Relaxed structures from a DFT study of Ta(NtBu)(NEt2)3 adsorbed on bare TiN(100)

They can include metastable forms and reference structures, such as a clean host or a free molecule. Learned potentials proposed many of the starting structures, and made any amorphous part.

A slab (C16H39N84TaTi80), relaxed in r2SCAN+rVV10 with the first 80 atoms held:
220
Lattice="13.3585 0 0 0 13.3585 0 0 0 30" pbc="T T F"
N 0 0 5
N 6.679 0 5
Ti 4.676 0.668 5
Ti 11.355 0.668 5
N 2.672 1.336 5
N 9.351 1.336 5
Ti 0.668 2.004 5
Ti 7.347 2.004 5
N 5.343 2.672 5
N 12.023 2.672 5
Ti 3.34 3.34 5
Ti 10.019 3.34 5
N 1.336 4.008 5
N 8.015 4.008 5
Ti 6.011 4.676 5
Ti 12.691 4.676 5
N 4.008 5.343 5
N 10.687 5.343 5
Ti 2.004 6.011 5
Ti 8.683 6.011 5
N 0 6.679 5
N 6.679 6.679 5
Ti 4.676 7.347 5
Ti 11.355 7.347 5
N 2.672 8.015 5
N 9.351 8.015 5
Ti 0.668 8.683 5
Ti 7.347 8.683 5
N 5.343 9.351 5
N 12.023 9.351 5
Ti 3.34 10.019 5
Ti 10.019 10.019 5
N 1.336 10.687 5
N 8.015 10.687 5
Ti 6.011 11.355 5
Ti 12.691 11.355 5
N 4.008 12.023 5
N 10.687 12.023 5
Ti 2.004 12.691 5
Ti 8.683 12.691 5
Ti 0 0 7.112
Ti 6.679 0 7.112
N 4.676 0.668 7.112
N 11.355 0.668 7.112
Ti 2.672 1.336 7.112
Ti 9.351 1.336 7.112
N 0.668 2.004 7.112
N 7.347 2.004 7.112
Ti 5.343 2.672 7.112
Ti 12.023 2.672 7.112
N 3.34 3.34 7.112
N 10.019 3.34 7.112
Ti 1.336 4.008 7.112
Ti 8.015 4.008 7.112
N 6.011 4.676 7.112
N 12.691 4.676 7.112
Ti 4.008 5.343 7.112
Ti 10.687 5.343 7.112
N 2.004 6.011 7.112
N 8.683 6.011 7.112
Ti 0 6.679 7.112
Ti 6.679 6.679 7.112
N 4.676 7.347 7.112
N 11.355 7.347 7.112
Ti 2.672 8.015 7.112
Ti 9.351 8.015 7.112
N 0.668 8.683 7.112
N 7.347 8.683 7.112
Ti 5.343 9.351 7.112
Ti 12.023 9.351 7.112
N 3.34 10.019 7.112
N 10.019 10.019 7.112
Ti 1.336 10.687 7.112
Ti 8.015 10.687 7.112
N 6.011 11.355 7.112
N 12.691 11.355 7.112
Ti 4.008 12.023 7.112
Ti 10.687 12.023 7.112
N 2.004 12.691 7.112
N 8.683 12.691 7.112
N 0.001 0 9.242
N 6.681 0 9.235
Ti 4.677 0.663 9.229
Ti 11.353 0.663 9.226
N 2.671 1.336 9.24
N 9.351 1.337 9.241
Ti 0.666 2.005 9.221
Ti 7.346 2.001 9.227
N 5.343 2.671 9.243
N 12.022 2.671 9.241
Ti 3.34 3.339 9.223
Ti 10.019 3.34 9.223
N 1.336 4.008 9.24
N 8.015 4.006 9.242
Ti 6.013 4.678 9.224
Ti 12.692 4.677 9.222
N 4.008 5.343 9.241
N 10.687 5.343 9.242
Ti 2.004 6.011 9.222
Ti 8.681 6.01 9.223
N 0.001 6.68 9.241
N 6.679 6.679 9.238
Ti 4.676 7.345 9.224
Ti 11.355 7.348 9.223
N 2.672 8.016 9.241
N 9.351 8.016 9.235
Ti 0.667 8.683 9.225
Ti 7.346 8.681 9.219
N 5.344 9.352 9.239
N 12.024 9.351 9.238
Ti 3.342 10.022 9.226
Ti 10.023 10.024 9.223
N 1.335 10.687 9.242
N 8.014 10.687 9.241
Ti 6.006 11.362 9.227
Ti 12.686 11.355 9.228
N 4.007 12.023 9.233
N 10.687 12.024 9.235
Ti 2.008 12.689 9.227
Ti 8.685 12.691 9.229
Ti 0 0.002 11.234
Ti 2.669 1.339 11.231
Ti 9.353 1.339 11.233
Ti 5.344 2.673 11.236
Ti 12.023 2.672 11.235
Ti 1.335 4.008 11.234
Ti 8.014 4.009 11.236
Ti 4.008 5.341 11.234
Ti 10.687 5.344 11.235
Ti 0.001 6.679 11.235
Ti 6.682 6.682 11.237
Ti 2.672 8.015 11.235
Ti 9.349 8.012 11.224
Ti 5.347 9.349 11.233
Ti 12.022 9.349 11.236
Ti 1.334 10.686 11.234
Ti 8.011 10.684 11.232
Ti 4.007 12.022 11.243
Ti 10.688 12.022 11.247
Ti 6.683 13.357 11.242
N 4.674 0.673 11.386
N 11.356 0.671 11.391
N 0.668 2.005 11.391
N 7.349 2.006 11.396
N 3.339 3.34 11.392
N 10.02 3.341 11.393
N 6.011 4.675 11.395
N 12.691 4.676 11.391
N 2.005 6.011 11.393
N 8.684 6.013 11.393
N 4.677 7.347 11.385
N 11.354 7.347 11.388
N 0.668 8.682 11.394
N 7.347 8.686 11.368
N 3.338 10.015 11.388
N 10.014 10.016 11.362
N 6.013 11.351 11.378
N 12.693 11.353 11.391
N 2.001 12.692 11.39
N 8.681 12.691 11.379
H 9.939 11.809 13.486
H 6.224 13.155 13.505
H 4.171 11.292 13.572
H 10.438 9.242 13.669
H 4.078 13.067 13.794
H 6.603 7.132 13.858
H 8.039 8.142 13.905
H 4.429 7.472 14.03
H 11.656 11.987 13.999
H 7.818 12.959 14.246
C 10.62 11.911 14.341
C 3.95 12.098 14.283
H 4.024 9.139 14.427
H 12.041 9.542 14.38
H 6.973 1.9 14.527
C 7.314 7.632 14.544
C 6.764 13.118 14.474
C 10.973 9.432 14.601
H 2.9 12.009 14.571
H 8.522 5.854 14.724
C 4.199 8.148 14.856
H 10.349 12.837 14.853
C 6.572 1.105 15.162
N 6.29 11.971 15.225
H 5.517 1.325 15.341
H 3.271 7.807 15.323
N 6.612 8.641 15.322
H 10.844 8.571 15.259
C 10.42 10.7 15.264
C 8.027 6.577 15.379
N 9.014 10.535 15.514
C 4.855 11.959 15.502
C 5.336 8.192 15.874
H 7.338 6.029 16.025
H 8.784 7.05 16.008
Ta 7.297 10.412 15.97
H 4.61 11.003 15.988
H 7.096 1.125 16.12
H 4.593 12.736 16.235
H 5.452 7.204 16.342
H 12.222 11.164 16.382
C 11.168 10.95 16.578
H 5.054 8.861 16.7
H 10.732 11.799 17.108
H 11.113 10.071 17.222
N 7.202 10.448 17.965
H 5.134 10.84 18.038
H 6.278 13.038 18.162
H 9.209 10.062 18.363
H 8.037 7.875 18.464
C 6.025 10.957 18.664
C 8.248 9.984 18.872
C 6.158 12.424 19.057
C 8.03 8.544 19.326
H 5.835 10.344 19.555
H 5.275 12.767 19.601
H 8.302 10.646 19.747
H 7.031 12.583 19.692
H 7.07 8.427 19.834
H 8.816 8.23 20.017

A slab (C16H39N84TaTi80), relaxed in r2SCAN+rVV10 with the first 80 atoms held:
220
Lattice="13.3585 0 0 0 13.3585 0 0 0 30" pbc="T T F"
N 0 0 5
N 6.679 0 5
Ti 4.676 0.668 5
Ti 11.355 0.668 5
N 2.672 1.336 5
N 9.351 1.336 5
Ti 0.668 2.004 5
Ti 7.347 2.004 5
N 5.343 2.672 5
N 12.023 2.672 5
Ti 3.34 3.34 5
Ti 10.019 3.34 5
N 1.336 4.008 5
N 8.015 4.008 5
Ti 6.011 4.676 5
Ti 12.691 4.676 5
N 4.008 5.343 5
N 10.687 5.343 5
Ti 2.004 6.011 5
Ti 8.683 6.011 5
N 0 6.679 5
N 6.679 6.679 5
Ti 4.676 7.347 5
Ti 11.355 7.347 5
N 2.672 8.015 5
N 9.351 8.015 5
Ti 0.668 8.683 5
Ti 7.347 8.683 5
N 5.343 9.351 5
N 12.023 9.351 5
Ti 3.34 10.019 5
Ti 10.019 10.019 5
N 1.336 10.687 5
N 8.015 10.687 5
Ti 6.011 11.355 5
Ti 12.691 11.355 5
N 4.008 12.023 5
N 10.687 12.023 5
Ti 2.004 12.691 5
Ti 8.683 12.691 5
Ti 0 0 7.112
Ti 6.679 0 7.112
N 4.676 0.668 7.112
N 11.355 0.668 7.112
Ti 2.672 1.336 7.112
Ti 9.351 1.336 7.112
N 0.668 2.004 7.112
N 7.347 2.004 7.112
Ti 5.343 2.672 7.112
Ti 12.023 2.672 7.112
N 3.34 3.34 7.112
N 10.019 3.34 7.112
Ti 1.336 4.008 7.112
Ti 8.015 4.008 7.112
N 6.011 4.676 7.112
N 12.691 4.676 7.112
Ti 4.008 5.343 7.112
Ti 10.687 5.343 7.112
N 2.004 6.011 7.112
N 8.683 6.011 7.112
Ti 0 6.679 7.112
Ti 6.679 6.679 7.112
N 4.676 7.347 7.112
N 11.355 7.347 7.112
Ti 2.672 8.015 7.112
Ti 9.351 8.015 7.112
N 0.668 8.683 7.112
N 7.347 8.683 7.112
Ti 5.343 9.351 7.112
Ti 12.023 9.351 7.112
N 3.34 10.019 7.112
N 10.019 10.019 7.112
Ti 1.336 10.687 7.112
Ti 8.015 10.687 7.112
N 6.011 11.355 7.112
N 12.691 11.355 7.112
Ti 4.008 12.023 7.112
Ti 10.687 12.023 7.112
N 2.004 12.691 7.112
N 8.683 12.691 7.112
N 0.001 -0.001 9.241
N 6.68 0 9.239
Ti 4.675 0.664 9.222
Ti 11.355 0.669 9.221
N 2.672 1.335 9.242
N 9.351 1.337 9.24
Ti 0.668 2.002 9.222
Ti 7.348 2.005 9.221
N 5.344 2.672 9.24
N 12.024 2.672 9.24
Ti 3.34 3.34 9.224
Ti 10.021 3.34 9.222
N 1.337 4.007 9.241
N 8.015 4.008 9.239
Ti 6.012 4.684 9.227
Ti 12.693 4.674 9.221
N 4.008 5.344 9.24
N 10.687 5.344 9.241
Ti 2.007 6.013 9.228
Ti 8.678 6.014 9.227
N 0.001 6.678 9.241
N 6.678 6.681 9.233
Ti 4.677 7.348 9.239
Ti 11.355 7.348 9.222
N 2.673 8.015 9.235
N 9.35 8.015 9.238
Ti 0.671 8.682 9.224
Ti 7.341 8.679 9.236
N 12.024 9.351 9.239
Ti 3.342 10.017 9.222
Ti 10.018 10.019 9.221
N 1.336 10.687 9.237
N 8.014 10.686 9.24
Ti 6.009 11.352 9.226
Ti 12.69 11.356 9.222
N 4.008 12.021 9.232
N 10.687 12.023 9.24
Ti 2.008 12.69 9.226
Ti 8.684 12.691 9.222
N 5.343 9.35 9.25
Ti 0.001 0 11.234
Ti 6.682 0.003 11.231
Ti 2.672 1.334 11.235
Ti 9.352 1.336 11.234
Ti 5.344 2.667 11.231
Ti 12.023 2.672 11.234
Ti 1.335 4.006 11.234
Ti 8.019 4.003 11.231
Ti 4.004 5.339 11.24
Ti 10.689 5.343 11.232
Ti 6.68 6.683 11.248
Ti 13.357 6.678 11.233
Ti 2.667 8.011 11.241
Ti 9.357 8.015 11.229
Ti 12.027 9.352 11.23
Ti 1.336 10.689 11.229
Ti 8.014 10.69 11.232
Ti 4.013 12.027 11.236
Ti 10.687 12.025 11.233
Ti 5.327 9.358 11.264
N 3.337 10.02 11.349
N 4.678 0.669 11.391
N 11.356 0.668 11.391
N 0.668 2.003 11.391
N 7.349 2.004 11.392
N 3.34 3.337 11.39
N 10.02 3.34 11.393
N 6.011 4.666 11.376
N 12.69 4.675 11.39
N 2 6.008 11.392
N 8.687 6.011 11.386
N 4.672 7.345 11.386
N 11.355 7.348 11.394
N 0.666 8.685 11.389
N 7.351 8.687 11.399
N 10.021 10.021 11.384
N 6.015 11.356 11.376
N 12.691 11.356 11.391
N 2.003 12.691 11.392
N 8.684 12.691 11.396
H 6.366 6.045 13.377
H 3.256 7.889 13.553
H 4.116 11.891 13.566
H 2.528 10.369 13.689
H 7.317 7.466 13.85
H 9.945 9.279 13.825
H 7.504 9.528 13.902
H 5.025 4.504 13.979
H 3.65 5.63 13.995
H 8.685 5.508 14.14
H 1.582 8.191 14.129
H 5.759 11.609 14.139
C 6.816 6.574 14.242
C 2.642 8.329 14.352
C 4.708 11.469 14.407
C 2.98 9.798 14.517
N 4.42 10.042 14.499
H 8.271 10.997 14.451
C 4.302 5.012 14.624
C 8.105 9.944 14.731
C 7.861 5.64 14.846
C 9.439 9.211 14.792
H 3.683 4.243 15.089
H 7.445 4.654 15.062
N 5.756 6.983 15.148
H 9.297 8.16 15.05
H 2.872 7.754 15.253
H 2.52 10.172 15.443
H 10.101 9.655 15.538
H 4.63 13.349 15.467
C 4.37 12.302 15.641
C 4.989 5.864 15.691
Ta 5.61 8.901 15.722
H 8.256 6.054 15.777
H 3.306 12.257 15.88
N 7.314 9.863 15.959
H 9.051 12.097 16.239
H 5.632 5.217 16.304
H 4.239 6.276 16.367
H 4.929 11.943 16.509
H 7.383 12.496 16.669
C 8.266 11.932 16.979
C 7.931 10.454 17.141
N 4.831 8.856 17.315
H 8.842 9.902 17.41
H 2.154 8.941 17.549
H 2.706 7.29 17.875
H 8.619 12.339 17.928
H 7.228 10.318 17.963
C 2.667 8.306 18.274
H 3.479 10.912 18.402
C 4.082 8.835 18.538
H 4.873 6.907 19.131
C 3.995 10.256 19.106
H 2.081 8.288 19.196
H 4.996 10.658 19.277
C 4.795 7.917 19.538
H 5.805 8.285 19.731
H 3.451 10.264 20.053
H 4.251 7.872 20.484

A slab (C16H39N84TaTi80), relaxed in r2SCAN+rVV10 with the first 80 atoms held:
220
Lattice="13.3585 0 0 0 13.3585 0 0 0 30" pbc="T T F"
N 0 0 5
N 6.679 0 5
Ti 4.676 0.668 5
Ti 11.355 0.668 5
N 2.672 1.336 5
N 9.351 1.336 5
Ti 0.668 2.004 5
Ti 7.347 2.004 5
N 5.343 2.672 5
N 12.023 2.672 5
Ti 3.34 3.34 5
Ti 10.019 3.34 5
N 1.336 4.008 5
N 8.015 4.008 5
Ti 6.011 4.676 5
Ti 12.691 4.676 5
N 4.008 5.343 5
N 10.687 5.343 5
Ti 2.004 6.011 5
Ti 8.683 6.011 5
N 0 6.679 5
N 6.679 6.679 5
Ti 4.676 7.347 5
Ti 11.355 7.347 5
N 2.672 8.015 5
N 9.351 8.015 5
Ti 0.668 8.683 5
Ti 7.347 8.683 5
N 5.343 9.351 5
N 12.023 9.351 5
Ti 3.34 10.019 5
Ti 10.019 10.019 5
N 1.336 10.687 5
N 8.015 10.687 5
Ti 6.011 11.355 5
Ti 12.691 11.355 5
N 4.008 12.023 5
N 10.687 12.023 5
Ti 2.004 12.691 5
Ti 8.683 12.691 5
Ti 0 0 7.112
Ti 6.679 0 7.112
N 4.676 0.668 7.112
N 11.355 0.668 7.112
Ti 2.672 1.336 7.112
Ti 9.351 1.336 7.112
N 0.668 2.004 7.112
N 7.347 2.004 7.112
Ti 5.343 2.672 7.112
Ti 12.023 2.672 7.112
N 3.34 3.34 7.112
N 10.019 3.34 7.112
Ti 1.336 4.008 7.112
Ti 8.015 4.008 7.112
N 6.011 4.676 7.112
N 12.691 4.676 7.112
Ti 4.008 5.343 7.112
Ti 10.687 5.343 7.112
N 2.004 6.011 7.112
N 8.683 6.011 7.112
Ti 0 6.679 7.112
Ti 6.679 6.679 7.112
N 4.676 7.347 7.112
N 11.355 7.347 7.112
Ti 2.672 8.015 7.112
Ti 9.351 8.015 7.112
N 0.668 8.683 7.112
N 7.347 8.683 7.112
Ti 5.343 9.351 7.112
Ti 12.023 9.351 7.112
N 3.34 10.019 7.112
N 10.019 10.019 7.112
Ti 1.336 10.687 7.112
Ti 8.015 10.687 7.112
N 6.011 11.355 7.112
N 12.691 11.355 7.112
Ti 4.008 12.023 7.112
Ti 10.687 12.023 7.112
N 2.004 12.691 7.112
N 8.683 12.691 7.112
N 0.001 0.001 9.236
N 6.681 0 9.236
Ti 4.682 0.672 9.229
Ti 11.357 0.667 9.221
N 2.673 1.335 9.243
N 9.352 1.336 9.24
Ti 0.669 2.01 9.224
Ti 7.343 2.002 9.228
N 5.343 2.672 9.234
N 12.022 2.672 9.238
Ti 3.339 3.34 9.229
Ti 10.02 3.341 9.224
N 1.337 4.008 9.234
N 8.015 4.007 9.242
Ti 6.01 4.671 9.228
Ti 12.694 4.674 9.227
N 4.008 5.343 9.241
N 10.687 5.344 9.242
Ti 2.001 6.006 9.226
Ti 8.682 6.013 9.221
N 0 6.68 9.241
N 6.678 6.679 9.241
Ti 4.676 7.348 9.223
Ti 11.355 7.347 9.223
N 2.671 8.014 9.241
N 9.351 8.016 9.24
Ti 0.669 8.685 9.225
Ti 7.348 8.684 9.222
N 5.344 9.352 9.24
N 12.023 9.35 9.241
Ti 3.339 10.02 9.222
Ti 10.02 10.018 9.223
N 1.337 10.687 9.237
N 8.016 10.687 9.241
Ti 6.013 11.358 9.228
Ti 12.693 11.352 9.223
N 4.009 12.025 9.239
N 10.687 12.022 9.242
Ti 2.004 12.69 9.221
Ti 8.681 12.692 9.225
Ti 2.672 1.331 11.239
Ti 9.357 1.336 11.231
Ti 5.34 2.669 11.244
Ti 12.023 2.671 11.234
Ti 1.334 4.009 11.245
Ti 8.017 4.01 11.235
Ti 4.008 5.346 11.233
Ti 10.687 5.344 11.235
Ti 0 6.681 11.235
Ti 6.68 6.681 11.234
Ti 2.671 8.013 11.233
Ti 9.351 8.014 11.234
Ti 5.344 9.351 11.233
Ti 12.024 9.351 11.236
Ti 1.338 10.69 11.236
Ti 8.018 10.684 11.233
Ti 4.007 12.025 11.232
Ti 10.689 12.023 11.235
Ti 0 13.356 11.226
Ti 6.684 13.356 11.242
N 4.674 0.663 11.38
N 11.357 0.668 11.389
N 0.669 1.999 11.364
N 7.354 2.005 11.382
N 3.342 3.339 11.377
N 10.019 3.34 11.393
N 6.012 4.678 11.393
N 12.688 4.676 11.391
N 2.005 6.014 11.39
N 8.683 6.012 11.392
N 4.675 7.349 11.395
N 11.355 7.348 11.392
N 0.668 8.682 11.395
N 7.348 8.683 11.392
N 3.339 10.019 11.382
N 10.02 10.019 11.393
N 6.013 11.352 11.39
N 12.692 11.356 11.396
N 2.006 12.693 11.372
N 8.688 12.689 11.388
H 5.62 2.138 13.425
H 1.792 3.451 13.451
H 13.214 1.694 13.703
H 1.944 11.035 13.717
H 6.355 12.826 13.745
H 7.394 0.916 13.815
H 3.779 9.856 14.007
H 0.565 4.575 14.141
H 5 11.127 14.09
H 1.104 12.53 14.111
H 4.226 2.937 14.169
H 6.206 4.373 14.264
C 6.986 0.086 14.397
C 5.194 2.485 14.389
C 1.383 3.887 14.371
H 12.2 2.827 14.627
C 1.586 11.659 14.557
C 13.009 2.093 14.699
C 4.436 10.403 14.686
H 13.091 10.582 14.726
H 7.827 12.83 14.725
H 2.197 4.447 14.839
C 6.149 3.53 14.957
H 7.161 3.137 15.077
H 5.145 9.691 15.117
N 4.962 1.321 15.229
H 12.679 1.271 15.34
N 1.965 1.74 15.317
C 0.924 2.73 15.27
N 2.725 12.14 15.324
C 0.572 10.863 15.368
C 6.173 0.587 15.587
H 0.997 9.944 15.775
C 3.65 11.103 15.786
Ta 3.217 0.615 15.914
H 5.806 3.896 15.926
H 6.82 1.205 16.227
H 0.189 11.463 16.197
H 5.886 13.089 16.211
H 3.106 10.356 16.381
H 4.356 11.564 16.493
C 0.637 3.265 16.679
H 13.204 4.02 16.654
H 1.535 3.719 17.102
H 0.322 2.449 17.332
H 3.876 3.184 17.257
N 3.225 0.575 17.931
H 5.304 2.39 17.923
H 2.608 11.937 18.043
H 0.522 13.302 17.981
C 4.322 2.791 18.175
C 2.533 12.852 18.635
C 3.443 1.725 18.801
H 4.452 3.626 18.867
C 1.058 13.125 18.917
H 2.486 2.182 19.092
H 0.599 12.269 19.419
H 0.92 0.639 19.556
H 3.057 12.656 19.582
H 3.912 1.374 19.733

A slab (C16H39N84TaTi80), relaxed in r2SCAN+rVV10 with the first 80 atoms held:
220
Lattice="13.3585 0 0 0 13.3585 0 0 0 30" pbc="T T F"
N 0 0 5
N 6.679 0 5
Ti 4.676 0.668 5
Ti 11.355 0.668 5
N 2.672 1.336 5
N 9.351 1.336 5
Ti 0.668 2.004 5
Ti 7.347 2.004 5
N 5.343 2.672 5
N 12.023 2.672 5
Ti 3.34 3.34 5
Ti 10.019 3.34 5
N 1.336 4.008 5
N 8.015 4.008 5
Ti 6.011 4.676 5
Ti 12.691 4.676 5
N 4.008 5.343 5
N 10.687 5.343 5
Ti 2.004 6.011 5
Ti 8.683 6.011 5
N 0 6.679 5
N 6.679 6.679 5
Ti 4.676 7.347 5
Ti 11.355 7.347 5
N 2.672 8.015 5
N 9.351 8.015 5
Ti 0.668 8.683 5
Ti 7.347 8.683 5
N 5.343 9.351 5
N 12.023 9.351 5
Ti 3.34 10.019 5
Ti 10.019 10.019 5
N 1.336 10.687 5
N 8.015 10.687 5
Ti 6.011 11.355 5
Ti 12.691 11.355 5
N 4.008 12.023 5
N 10.687 12.023 5
Ti 2.004 12.691 5
Ti 8.683 12.691 5
Ti 0 0 7.112
Ti 6.679 0 7.112
N 4.676 0.668 7.112
N 11.355 0.668 7.112
Ti 2.672 1.336 7.112
Ti 9.351 1.336 7.112
N 0.668 2.004 7.112
N 7.347 2.004 7.112
Ti 5.343 2.672 7.112
Ti 12.023 2.672 7.112
N 3.34 3.34 7.112
N 10.019 3.34 7.112
Ti 1.336 4.008 7.112
Ti 8.015 4.008 7.112
N 6.011 4.676 7.112
N 12.691 4.676 7.112
Ti 4.008 5.343 7.112
Ti 10.687 5.343 7.112
N 2.004 6.011 7.112
N 8.683 6.011 7.112
Ti 0 6.679 7.112
Ti 6.679 6.679 7.112
N 4.676 7.347 7.112
N 11.355 7.347 7.112
Ti 2.672 8.015 7.112
Ti 9.351 8.015 7.112
N 0.668 8.683 7.112
N 7.347 8.683 7.112
Ti 5.343 9.351 7.112
Ti 12.023 9.351 7.112
N 3.34 10.019 7.112
N 10.019 10.019 7.112
Ti 1.336 10.687 7.112
Ti 8.015 10.687 7.112
N 6.011 11.355 7.112
N 12.691 11.355 7.112
Ti 4.008 12.023 7.112
Ti 10.687 12.023 7.112
N 2.004 12.691 7.112
N 8.683 12.691 7.112
N 0 -0.001 9.24
N 6.68 0.001 9.239
Ti 4.675 0.668 9.223
Ti 11.355 0.669 9.222
N 2.671 1.336 9.241
N 9.351 1.336 9.241
Ti 0.668 2.001 9.221
Ti 7.349 2.007 9.22
N 5.343 2.672 9.241
N 12.023 2.671 9.24
Ti 3.341 3.343 9.224
Ti 10.019 3.339 9.221
N 1.336 4.006 9.238
N 8.014 4.01 9.241
Ti 6.006 4.678 9.228
Ti 12.691 4.675 9.221
N 4.008 5.344 9.235
N 10.687 5.343 9.237
Ti 2.01 6.011 9.224
Ti 8.683 6.014 9.224
N 0.001 6.679 9.24
N 6.678 6.681 9.244
Ti 4.673 7.348 9.235
Ti 11.351 7.349 9.221
N 2.672 8.015 9.239
N 9.35 8.016 9.237
Ti 0.67 8.682 9.223
Ti 7.346 8.686 9.235
N 5.344 9.35 9.239
N 12.023 9.351 9.241
Ti 3.344 10.017 9.23
Ti 10.016 10.016 9.227
N 1.336 10.685 9.241
N 8.016 10.688 9.238
Ti 6.011 11.351 9.223
Ti 12.69 11.355 9.222
N 4.008 12.023 9.238
N 10.687 12.022 9.241
Ti 2.003 12.688 9.223
Ti 8.684 12.69 9.223
Ti 0.001 -0.001 11.234
Ti 6.68 0.007 11.228
Ti 2.671 1.336 11.234
Ti 9.352 1.338 11.234
Ti 5.344 2.672 11.234
Ti 12.023 2.67 11.234
Ti 1.332 4.004 11.228
Ti 8.015 4.007 11.234
Ti 4.003 5.339 11.247
Ti 10.691 5.339 11.226
Ti -0.001 6.678 11.231
Ti 6.676 6.682 11.239
Ti 2.667 8.011 11.239
Ti 9.352 8.014 11.241
Ti 5.344 9.353 11.25
Ti 12.023 9.351 11.233
Ti 1.335 10.686 11.234
Ti 8.022 10.691 11.237
Ti 4.005 12.027 11.233
Ti 10.689 12.024 11.235
N 4.676 0.669 11.392
N 11.355 0.668 11.392
N 0.667 2.003 11.391
N 7.348 2.005 11.393
N 3.337 3.335 11.382
N 10.019 3.34 11.393
N 6.014 4.674 11.388
N 12.69 4.674 11.392
N 1.997 6.007 11.376
N 8.685 6.011 11.376
N 4.675 7.348 11.388
N 11.357 7.345 11.383
N 0.666 8.681 11.392
N 7.348 8.685 11.393
N 3.338 10.02 11.386
N 10.022 10.021 11.394
N 6.015 11.368 11.365
N 12.691 11.354 11.391
N 2.003 12.69 11.392
N 8.685 12.694 11.388
H 5.804 10.195 13.41
H 4.397 5.465 13.569
H 3.093 7.67 13.709
H 8.943 8.159 13.75
H 8.069 5.51 13.806
H 10 6.732 13.856
H 3.569 11.205 13.914
H 7.332 11.652 13.917
H 2.813 4.698 13.952
H 4.629 9.037 14.062
H 8.503 10.335 14.134
H 1.617 6.888 14.319
C 5.24 9.904 14.313
C 3.735 5.108 14.371
C 9.671 7.63 14.38
H 10.542 8.271 14.524
C 2.577 7.319 14.611
C 4.335 11.073 14.686
C 7.948 11.124 14.652
H 6.759 4.935 14.829
H 4.885 12.012 14.78
H 8.632 3.348 14.894
H 4.273 4.309 14.886
C 7.778 5.325 14.852
H 8.67 11.845 15.042
C 3.463 6.283 15.318
H 2.403 8.183 15.256
N 6.175 9.493 15.35
C 8.717 4.285 15.45
H 9.762 4.597 15.396
N 7.737 6.583 15.59
H 3.821 10.879 15.631
N 4.715 6.883 15.663
C 9.01 7.285 15.71
C 7.093 10.544 15.777
Ta 6.209 7.685 16.206
H 1.812 5.277 16.323
H 9.713 6.712 16.332
H 8.836 8.22 16.267
H 6.539 11.362 16.263
H 8.47 4.09 16.496
C 2.751 5.775 16.578
H 7.746 10.137 16.558
H 3.392 5.067 17.107
H 2.533 6.609 17.249
H 3.805 8.802 17.434
N 6.273 7.867 18.21
H 4.728 10.128 18.151
H 8.267 7.251 18.333
C 4.197 9.2 18.374
H 6.863 5.217 18.705
C 7.38 7.297 18.972
C 5.123 8.199 19.044
H 3.348 9.43 19.021
H 4.55 7.299 19.31
C 7.102 5.901 19.523
H 7.63 7.976 19.802
H 5.49 8.625 19.989
H 7.975 5.514 20.054
H 6.263 5.906 20.219
